Relaxed crystal structures

PdU2S4 (Fdd2), relaxed in r2SCAN:
{"group": "Fdd2", "cell": {"a": 10.788, "b": 13.202, "c": 8.473}, "sites": [["Pd", "8a", 0, 0, 0], ["U", "16b", 0.0452, 0.2255, 0.8902], ["S", "16b", 0.0295, 0.1258, 0.6029], ["S", "16b", 0.0828, 0.1388, 0.1846]]}

PdUS2 (P21/c), relaxed in r2SCAN:
{"group": "P2_1/c", "cell": {"a": 6.377, "b": 7.135, "c": 6.939, "beta": 97.52}, "sites": [["Pd", "4e", 0.0594, 0.681, 0.0235], ["U", "4e", 0.2907, 0.0541, 0.1998], ["S", "4e", 0.1114, 0.3987, 0.2963], ["S", "4e", 0.568, 0.2676, 0.0015]]}
